Relaxed surfaces of Pd13Ga2Be11 (P4/mmm)

Miller indices refer to the conventional cell with roughly a = 2.9 Å, c = 37.0 Å. A slab's termination, or an adsorbate's site, needn't be the most stable one. Unless it was free, the lattice is the bulk crystal's, which may come from another functional.

A (001) slab (22 Be, 4 Ga and 26 Pd atoms), relaxed in RPBE with the first 47 atoms held:
52
Lattice="4.0401 0 0 0 4.0401 0 0 0 53.0514" pbc="T T F"
Ga 2.02 0 6.157
Pd 0 0 7.823
Pd 2.02 2.02 7.823
Ga 2.02 0 9.605
Ga 0 2.02 9.605
Pd 0 0 11.489
Pd 2.02 2.02 11.489
Be 2.02 0 12.919
Be 0 2.02 12.919
Pd 0 0 14.367
Pd 2.02 2.02 14.367
Be 2.02 0 15.783
Be 0 2.02 15.783
Pd 0 0 17.214
Pd 2.02 2.02 17.214
Be 2.02 0 18.63
Be 0 2.02 18.63
Pd 0 0 20.052
Pd 2.02 2.02 20.052
Be 2.02 0 21.469
Be 0 2.02 21.469
Pd 0 0 22.886
Pd 2.02 2.02 22.886
Be 2.02 0 24.301
Be 0 2.02 24.301
Pd 0 0 25.717
Pd 2.02 2.02 25.717
Be 2.02 0 27.133
Be 0 2.02 27.133
Pd 0 0 28.549
Pd 2.02 2.02 28.549
Be 2.02 0 29.966
Be 0 2.02 29.966
Pd 0 0 31.381
Pd 2.02 2.02 31.381
Be 2.02 0 32.797
Be 0 2.02 32.797
Pd 0 0 34.214
Pd 2.02 2.02 34.214
Be 2.02 0 35.636
Be 0 2.02 35.636
Pd 0 0 37.052
Pd 2.02 2.02 37.052
Be 2.02 0 38.484
Be 0 2.02 38.484
Pd 0 0 39.899
Pd 2.02 2.02 39.899
Be 0 2.02 41.291
Be 2.02 0 41.413
Pd 0 0 42.739
Pd 2.02 2.02 42.739
Ga 0 2.02 44.334

A (001) slab with C added as an adsorbate (44 Be, 1 C, 8 Ga and 52 Pd atoms), relaxed in RPBE with the first 94 atoms held:
105
Lattice="4.0401 4.0401 0 -4.0401 4.0401 0 0 0 53.0514" pbc="T T F"
Ga -2.02 4.04 6.157
Ga 2.02 4.04 6.157
Pd 0 0 7.823
Pd -2.02 2.02 7.823
Pd 2.02 2.02 7.823
Pd 0 4.04 7.823
Ga 0 2.02 9.605
Ga -2.02 4.04 9.605
Ga 2.02 4.04 9.605
Ga 0 6.06 9.605
Pd 0 0 11.489
Pd -2.02 2.02 11.489
Pd 2.02 2.02 11.489
Pd 0 4.04 11.489
Be 0 2.02 12.919
Be -2.02 4.04 12.919
Be 2.02 4.04 12.919
Be 0 6.06 12.919
Pd 0 0 14.367
Pd -2.02 2.02 14.367
Pd 2.02 2.02 14.367
Pd 0 4.04 14.367
Be 0 2.02 15.783
Be -2.02 4.04 15.783
Be 2.02 4.04 15.783
Be 0 6.06 15.783
Pd 0 0 17.214
Pd -2.02 2.02 17.214
Pd 2.02 2.02 17.214
Pd 0 4.04 17.214
Be 0 2.02 18.63
Be -2.02 4.04 18.63
Be 2.02 4.04 18.63
Be 0 6.06 18.63
Pd 0 0 20.052
Pd -2.02 2.02 20.052
Pd 2.02 2.02 20.052
Pd 0 4.04 20.052
Be 0 2.02 21.469
Be -2.02 4.04 21.469
Be 2.02 4.04 21.469
Be 0 6.06 21.469
Pd 0 0 22.886
Pd -2.02 2.02 22.886
Pd 2.02 2.02 22.886
Pd 0 4.04 22.886
Be 0 2.02 24.301
Be -2.02 4.04 24.301
Be 2.02 4.04 24.301
Be 0 6.06 24.301
Pd 0 0 25.717
Pd -2.02 2.02 25.717
Pd 2.02 2.02 25.717
Pd 0 4.04 25.717
Be 0 2.02 27.133
Be -2.02 4.04 27.133
Be 2.02 4.04 27.133
Be 0 6.06 27.133
Pd 0 0 28.549
Pd -2.02 2.02 28.549
Pd 2.02 2.02 28.549
Pd 0 4.04 28.549
Be 0 2.02 29.966
Be -2.02 4.04 29.966
Be 2.02 4.04 29.966
Be 0 6.06 29.966
Pd 0 0 31.381
Pd -2.02 2.02 31.381
Pd 2.02 2.02 31.381
Pd 0 4.04 31.381
Be 0 2.02 32.797
Be -2.02 4.04 32.797
Be 2.02 4.04 32.797
Be 0 6.06 32.797
Pd 0 0 34.214
Pd -2.02 2.02 34.214
Pd 2.02 2.02 34.214
Pd 0 4.04 34.214
Be 0 2.02 35.636
Be -2.02 4.04 35.636
Be 2.02 4.04 35.636
Be 0 6.06 35.636
Pd 0 0 37.052
Pd -2.02 2.02 37.052
Pd 2.02 2.02 37.052
Pd 0 4.04 37.052
Be 0 2.02 38.484
Be -2.02 4.04 38.484
Be 2.02 4.04 38.484
Be 0 6.06 38.484
Pd 0 0 39.899
Pd -2.02 2.02 39.899
Pd 2.02 2.02 39.899
Pd 0 4.04 39.899
Be -0.02 6.08 41.283
Be 0.026 1.994 41.411
Be 2.053 4.007 41.4
Be -2.04 4.06 41.404
Pd 0.006 4.053 42.726
Pd 2.007 6.054 42.726
Pd -1.998 6.057 42.817
Pd 0.004 8.058 42.817
C 0.01 2.01 43.43
Ga 0.07 5.99 44.459
Ga -0.591 2.611 45.345

A (001) slab with C added as an adsorbate (44 Be, 1 C, 8 Ga and 52 Pd atoms), relaxed in RPBE with the first 94 atoms held:
105
Lattice="4.0401 4.0401 0 -4.0401 4.0401 0 0 0 53.0514" pbc="T T F"
Ga -2.02 4.04 6.157
Ga 2.02 4.04 6.157
Pd 0 0 7.823
Pd -2.02 2.02 7.823
Pd 2.02 2.02 7.823
Pd 0 4.04 7.823
Ga 0 2.02 9.605
Ga -2.02 4.04 9.605
Ga 2.02 4.04 9.605
Ga 0 6.06 9.605
Pd 0 0 11.489
Pd -2.02 2.02 11.489
Pd 2.02 2.02 11.489
Pd 0 4.04 11.489
Be 0 2.02 12.919
Be -2.02 4.04 12.919
Be 2.02 4.04 12.919
Be 0 6.06 12.919
Pd 0 0 14.367
Pd -2.02 2.02 14.367
Pd 2.02 2.02 14.367
Pd 0 4.04 14.367
Be 0 2.02 15.783
Be -2.02 4.04 15.783
Be 2.02 4.04 15.783
Be 0 6.06 15.783
Pd 0 0 17.214
Pd -2.02 2.02 17.214
Pd 2.02 2.02 17.214
Pd 0 4.04 17.214
Be 0 2.02 18.63
Be -2.02 4.04 18.63
Be 2.02 4.04 18.63
Be 0 6.06 18.63
Pd 0 0 20.052
Pd -2.02 2.02 20.052
Pd 2.02 2.02 20.052
Pd 0 4.04 20.052
Be 0 2.02 21.469
Be -2.02 4.04 21.469
Be 2.02 4.04 21.469
Be 0 6.06 21.469
Pd 0 0 22.886
Pd -2.02 2.02 22.886
Pd 2.02 2.02 22.886
Pd 0 4.04 22.886
Be 0 2.02 24.301
Be -2.02 4.04 24.301
Be 2.02 4.04 24.301
Be 0 6.06 24.301
Pd 0 0 25.717
Pd -2.02 2.02 25.717
Pd 2.02 2.02 25.717
Pd 0 4.04 25.717
Be 0 2.02 27.133
Be -2.02 4.04 27.133
Be 2.02 4.04 27.133
Be 0 6.06 27.133
Pd 0 0 28.549
Pd -2.02 2.02 28.549
Pd 2.02 2.02 28.549
Pd 0 4.04 28.549
Be 0 2.02 29.966
Be -2.02 4.04 29.966
Be 2.02 4.04 29.966
Be 0 6.06 29.966
Pd 0 0 31.381
Pd -2.02 2.02 31.381
Pd 2.02 2.02 31.381
Pd 0 4.04 31.381
Be 0 2.02 32.797
Be -2.02 4.04 32.797
Be 2.02 4.04 32.797
Be 0 6.06 32.797
Pd 0 0 34.214
Pd -2.02 2.02 34.214
Pd 2.02 2.02 34.214
Pd 0 4.04 34.214
Be 0 2.02 35.636
Be -2.02 4.04 35.636
Be 2.02 4.04 35.636
Be 0 6.06 35.636
Pd 0 0 37.052
Pd -2.02 2.02 37.052
Pd 2.02 2.02 37.052
Pd 0 4.04 37.052
Be 0 2.02 38.484
Be -2.02 4.04 38.484
Be 2.02 4.04 38.484
Be 0 6.06 38.484
Pd 0 0 39.899
Pd -2.02 2.02 39.899
Pd 2.02 2.02 39.899
Pd 0 4.04 39.899
Be 0 1.962 41.378
Be -2.053 4.04 41.405
Be 2.053 4.04 41.405
Be 0 6.118 41.378
Pd 0 4.04 42.64
Pd -2.02 2.02 42.73
Pd 2.02 2.02 42.73
Pd 0 0 42.863
Ga 0 2.072 44.523
Ga 0 6.009 44.523
C 0 4.04 44.721

A (001) slab with CH3 added as an adsorbate (44 Be, 1 C, 8 Ga, 3 H and 52 Pd atoms), relaxed in RPBE with the first 94 atoms held:
108
Lattice="4.0401 4.0401 0 -4.0401 4.0401 0 0 0 53.0514" pbc="T T F"
Ga -2.02 4.04 6.157
Ga 2.02 4.04 6.157
Pd 0 0 7.823
Pd -2.02 2.02 7.823
Pd 2.02 2.02 7.823
Pd 0 4.04 7.823
Ga 0 2.02 9.605
Ga -2.02 4.04 9.605
Ga 2.02 4.04 9.605
Ga 0 6.06 9.605
Pd 0 0 11.489
Pd -2.02 2.02 11.489
Pd 2.02 2.02 11.489
Pd 0 4.04 11.489
Be 0 2.02 12.919
Be -2.02 4.04 12.919
Be 2.02 4.04 12.919
Be 0 6.06 12.919
Pd 0 0 14.367
Pd -2.02 2.02 14.367
Pd 2.02 2.02 14.367
Pd 0 4.04 14.367
Be 0 2.02 15.783
Be -2.02 4.04 15.783
Be 2.02 4.04 15.783
Be 0 6.06 15.783
Pd 0 0 17.214
Pd -2.02 2.02 17.214
Pd 2.02 2.02 17.214
Pd 0 4.04 17.214
Be 0 2.02 18.63
Be -2.02 4.04 18.63
Be 2.02 4.04 18.63
Be 0 6.06 18.63
Pd 0 0 20.052
Pd -2.02 2.02 20.052
Pd 2.02 2.02 20.052
Pd 0 4.04 20.052
Be 0 2.02 21.469
Be -2.02 4.04 21.469
Be 2.02 4.04 21.469
Be 0 6.06 21.469
Pd 0 0 22.886
Pd -2.02 2.02 22.886
Pd 2.02 2.02 22.886
Pd 0 4.04 22.886
Be 0 2.02 24.301
Be -2.02 4.04 24.301
Be 2.02 4.04 24.301
Be 0 6.06 24.301
Pd 0 0 25.717
Pd -2.02 2.02 25.717
Pd 2.02 2.02 25.717
Pd 0 4.04 25.717
Be 0 2.02 27.133
Be -2.02 4.04 27.133
Be 2.02 4.04 27.133
Be 0 6.06 27.133
Pd 0 0 28.549
Pd -2.02 2.02 28.549
Pd 2.02 2.02 28.549
Pd 0 4.04 28.549
Be 0 2.02 29.966
Be -2.02 4.04 29.966
Be 2.02 4.04 29.966
Be 0 6.06 29.966
Pd 0 0 31.381
Pd -2.02 2.02 31.381
Pd 2.02 2.02 31.381
Pd 0 4.04 31.381
Be 0 2.02 32.797
Be -2.02 4.04 32.797
Be 2.02 4.04 32.797
Be 0 6.06 32.797
Pd 0 0 34.214
Pd -2.02 2.02 34.214
Pd 2.02 2.02 34.214
Pd 0 4.04 34.214
Be 0 2.02 35.636
Be -2.02 4.04 35.636
Be 2.02 4.04 35.636
Be 0 6.06 35.636
Pd 0 0 37.052
Pd -2.02 2.02 37.052
Pd 2.02 2.02 37.052
Pd 0 4.04 37.052
Be 0 2.02 38.484
Be -2.02 4.04 38.484
Be 2.02 4.04 38.484
Be 0 6.06 38.484
Pd 0 0 39.899
Pd -2.02 2.02 39.899
Pd 2.02 2.02 39.899
Pd 0 4.04 39.899
Be 0 2.019 41.325
Be 0 6.062 41.331
Be -2.021 4.039 41.424
Be 2.021 4.039 41.424
Pd 0 0.024 42.747
Pd -1.996 2.019 42.745
Pd 1.996 2.019 42.745
Pd 0 4.015 42.743
Ga 0 6.057 44.268
Ga 0 2.025 44.466
C 0 2.035 46.472
H -0.894 2.554 46.843
H 0.894 2.554 46.843
H 0 1.005 46.853

A (001) slab with CH3 added as an adsorbate (44 Be, 1 C, 8 Ga, 3 H and 52 Pd atoms), relaxed in RPBE with the first 98 atoms held:
108
Lattice="4.0401 4.0401 0 -4.0401 4.0401 0 0 0 53.0514" pbc="T T F"
Ga 0 2.02 6.216
Ga 0 6.06 6.216
Pd 0 0 7.815
Pd -2.02 2.02 7.815
Pd 2.02 2.02 7.815
Pd 0 4.04 7.815
Be 0 2.02 9.204
Be -2.02 4.04 9.204
Be 2.02 4.04 9.204
Be 0 6.06 9.204
Pd 0 0 10.652
Pd -2.02 2.02 10.652
Pd 2.02 2.02 10.652
Pd 0 4.04 10.652
Be 0 2.02 12.068
Be -2.02 4.04 12.068
Be 2.02 4.04 12.068
Be 0 6.06 12.068
Pd 0 0 13.499
Pd -2.02 2.02 13.499
Pd 2.02 2.02 13.499
Pd 0 4.04 13.499
Be 0 2.02 14.915
Be -2.02 4.04 14.915
Be 2.02 4.04 14.915
Be 0 6.06 14.915
Pd 0 0 16.337
Pd -2.02 2.02 16.337
Pd 2.02 2.02 16.337
Pd 0 4.04 16.337
Be 0 2.02 17.754
Be -2.02 4.04 17.754
Be 2.02 4.04 17.754
Be 0 6.06 17.754
Pd 0 0 19.171
Pd -2.02 2.02 19.171
Pd 2.02 2.02 19.171
Pd 0 4.04 19.171
Be 0 2.02 20.586
Be -2.02 4.04 20.586
Be 2.02 4.04 20.586
Be 0 6.06 20.586
Pd 0 0 22.002
Pd -2.02 2.02 22.002
Pd 2.02 2.02 22.002
Pd 0 4.04 22.002
Be 0 2.02 23.418
Be -2.02 4.04 23.418
Be 2.02 4.04 23.418
Be 0 6.06 23.418
Pd 0 0 24.834
Pd -2.02 2.02 24.834
Pd 2.02 2.02 24.834
Pd 0 4.04 24.834
Be 0 2.02 26.251
Be -2.02 4.04 26.251
Be 2.02 4.04 26.251
Be 0 6.06 26.251
Pd 0 0 27.666
Pd -2.02 2.02 27.666
Pd 2.02 2.02 27.666
Pd 0 4.04 27.666
Be 0 2.02 29.082
Be -2.02 4.04 29.082
Be 2.02 4.04 29.082
Be 0 6.06 29.082
Pd 0 0 30.499
Pd -2.02 2.02 30.499
Pd 2.02 2.02 30.499
Pd 0 4.04 30.499
Be 0 2.02 31.921
Be -2.02 4.04 31.921
Be 2.02 4.04 31.921
Be 0 6.06 31.921
Pd 0 0 33.337
Pd -2.02 2.02 33.337
Pd 2.02 2.02 33.337
Pd 0 4.04 33.337
Be 0 2.02 34.769
Be -2.02 4.04 34.769
Be 2.02 4.04 34.769
Be 0 6.06 34.769
Pd 0 0 36.184
Pd -2.02 2.02 36.184
Pd 2.02 2.02 36.184
Pd 0 4.04 36.184
Be 0 2.02 37.633
Be -2.02 4.04 37.633
Be 2.02 4.04 37.633
Be 0 6.06 37.633
Pd 0 0 39.062
Pd -2.02 2.02 39.062
Pd 2.02 2.02 39.062
Pd 0 4.04 39.062
Ga 0 2.02 40.946
Ga -2.02 4.04 40.946
Ga 2.02 4.04 40.946
Ga 0 6.06 40.946
Pd -2.02 2.041 42.733
Pd -4.019 4.04 42.731
Pd -0.022 4.039 42.734
Pd -2.02 6.039 42.732
Ga 2.021 4.038 44.318
Ga -2.023 4.042 44.432
C -2.033 4.043 46.438
H -2.247 3.03 46.806
H -1.053 4.366 46.814
H -2.807 4.732 46.803

A (001) slab (44 Be, 8 Ga and 52 Pd atoms), relaxed in RPBE with the first 94 atoms held:
104
Lattice="4.0401 4.0401 0 -4.0401 4.0401 0 0 0 53.0514" pbc="T T F"
Ga -2.02 4.04 6.157
Ga 2.02 4.04 6.157
Pd 0 0 7.823
Pd -2.02 2.02 7.823
Pd 2.02 2.02 7.823
Pd 0 4.04 7.823
Ga 0 2.02 9.605
Ga -2.02 4.04 9.605
Ga 2.02 4.04 9.605
Ga 0 6.06 9.605
Pd 0 0 11.489
Pd -2.02 2.02 11.489
Pd 2.02 2.02 11.489
Pd 0 4.04 11.489
Be 0 2.02 12.919
Be -2.02 4.04 12.919
Be 2.02 4.04 12.919
Be 0 6.06 12.919
Pd 0 0 14.367
Pd -2.02 2.02 14.367
Pd 2.02 2.02 14.367
Pd 0 4.04 14.367
Be 0 2.02 15.783
Be -2.02 4.04 15.783
Be 2.02 4.04 15.783
Be 0 6.06 15.783
Pd 0 0 17.214
Pd -2.02 2.02 17.214
Pd 2.02 2.02 17.214
Pd 0 4.04 17.214
Be 0 2.02 18.63
Be -2.02 4.04 18.63
Be 2.02 4.04 18.63
Be 0 6.06 18.63
Pd 0 0 20.052
Pd -2.02 2.02 20.052
Pd 2.02 2.02 20.052
Pd 0 4.04 20.052
Be 0 2.02 21.469
Be -2.02 4.04 21.469
Be 2.02 4.04 21.469
Be 0 6.06 21.469
Pd 0 0 22.886
Pd -2.02 2.02 22.886
Pd 2.02 2.02 22.886
Pd 0 4.04 22.886
Be 0 2.02 24.301
Be -2.02 4.04 24.301
Be 2.02 4.04 24.301
Be 0 6.06 24.301
Pd 0 0 25.717
Pd -2.02 2.02 25.717
Pd 2.02 2.02 25.717
Pd 0 4.04 25.717
Be 0 2.02 27.133
Be -2.02 4.04 27.133
Be 2.02 4.04 27.133
Be 0 6.06 27.133
Pd 0 0 28.549
Pd -2.02 2.02 28.549
Pd 2.02 2.02 28.549
Pd 0 4.04 28.549
Be 0 2.02 29.966
Be -2.02 4.04 29.966
Be 2.02 4.04 29.966
Be 0 6.06 29.966
Pd 0 0 31.381
Pd -2.02 2.02 31.381
Pd 2.02 2.02 31.381
Pd 0 4.04 31.381
Be 0 2.02 32.797
Be -2.02 4.04 32.797
Be 2.02 4.04 32.797
Be 0 6.06 32.797
Pd 0 0 34.214
Pd -2.02 2.02 34.214
Pd 2.02 2.02 34.214
Pd 0 4.04 34.214
Be 0 2.02 35.636
Be -2.02 4.04 35.636
Be 2.02 4.04 35.636
Be 0 6.06 35.636
Pd 0 0 37.052
Pd -2.02 2.02 37.052
Pd 2.02 2.02 37.052
Pd 0 4.04 37.052
Be 0 2.02 38.484
Be -2.02 4.04 38.484
Be 2.02 4.04 38.484
Be 0 6.06 38.484
Pd 0 0 39.899
Pd -2.02 2.02 39.899
Pd 2.02 2.02 39.899
Pd 0 4.04 39.899
Be 0 2.02 41.29
Be 0 6.06 41.29
Be -2.02 4.04 41.409
Be 2.02 4.04 41.409
Pd 0 0 42.738
Pd -2.02 2.02 42.738
Pd 2.02 2.02 42.738
Pd 0 4.04 42.738
Ga 0 2.019 44.326
Ga 0 6.06 44.323
